Relaxed point defects in HgN3 (P21/c)

Each is one defect in a periodic cell, named by the atoms that it adds and removes. Nearby atoms may have rearranged, and its site needn't be the most stable one. Unless it was free, the lattice is the bulk crystal's, which may come from another functional.

N in place of one Hg atom (Hg19N61, charge -2, atomic moments summing to 0.7 μB), loosely relaxed in r2SCAN+rVV10:
80
Lattice="8.2661 0 5.7972 9.1119 0 -5.833 0 12.4879 0" pbc="T T T"
N 9.054 0.407 -5.447
N 7.479 3.087 -4.742
Hg 8.077 6.765 -4.08
N 6.432 9.041 -3.842
N 9.901 8.934 -3.741
N 6.884 10.059 -3.506
N 10.319 9.975 -3.42
N 7.39 11.112 -3.226
N 10.779 11.038 -3.134
N 5.623 1.271 -2.833
N 12.21 1.169 -2.711
N 12.591 2.28 -2.461
N 8.857 1.215 -2.443
N 5.838 2.379 -2.439
N 9.18 2.327 -2.177
N 13.008 3.328 -2.17
N 6.036 3.457 -2.025
N 9.534 3.424 -1.932
Hg 7.952 5.506 -1.821
Hg 11.423 5.611 -1.807
Hg 4.458 5.697 -1.769
Hg 14.854 5.732 -1.78
Hg 6.964 12.045 -1.273
Hg 10.496 11.987 -1.135
Hg 13.874 12.065 -1.142
N 5.398 9.597 -0.914
N 12.387 9.678 -0.888
N 15.892 9.74 -0.884
N 8.87 9.639 -0.843
N 1.863 9.685 -0.804
N 5.819 8.563 -0.602
N 9.28 8.582 -0.596
N 12.756 8.614 -0.611
N 16.206 8.661 -0.597
Hg 3.698 12.152 -0.631
N 2.289 8.642 -0.535
N 9.711 7.474 -0.392
N 13.135 7.497 -0.365
N 16.535 7.528 -0.35
N 2.739 7.544 -0.305
N 6.265 7.469 -0.349
N 14.523 4.934 0.227
N 7.709 4.898 0.3
N 11.162 4.9 0.263
N 4.272 4.985 0.298
N 0.588 5.109 0.262
N 4.573 3.833 0.506
N 11.637 3.827 0.549
N 8.1 3.79 0.582
N 15.141 3.973 0.603
N 4.837 2.734 0.75
N 1.19 4.153 0.684
N 8.479 2.739 0.891
N 12.104 2.816 0.873
Hg 15.05 0.615 0.995
Hg 6.597 0.478 1.094
N 1.768 3.287 1.189
Hg 10.742 0.399 1.265
Hg 1.897 0.674 1.256
Hg 9.458 6.699 1.645
Hg 5.961 6.683 1.666
Hg 12.842 6.83 1.71
Hg 2.54 6.821 1.759
N 4.32 9.011 2.024
N 7.775 9.03 2.004
N 11.287 8.995 2.101
N 8.191 10.085 2.237
N 4.723 10.071 2.313
N 11.68 10.075 2.359
N 8.632 11.196 2.408
N 5.143 11.156 2.579
N 12.07 11.171 2.616
N 6.51 1.299 3.131
N 10.236 1.3 3.221
N 6.946 2.391 3.385
N 10.536 2.432 3.476
N 7.364 3.426 3.711
N 10.813 3.52 3.788
Hg 9.207 5.821 4.03
Hg 8.408 12.007 4.354
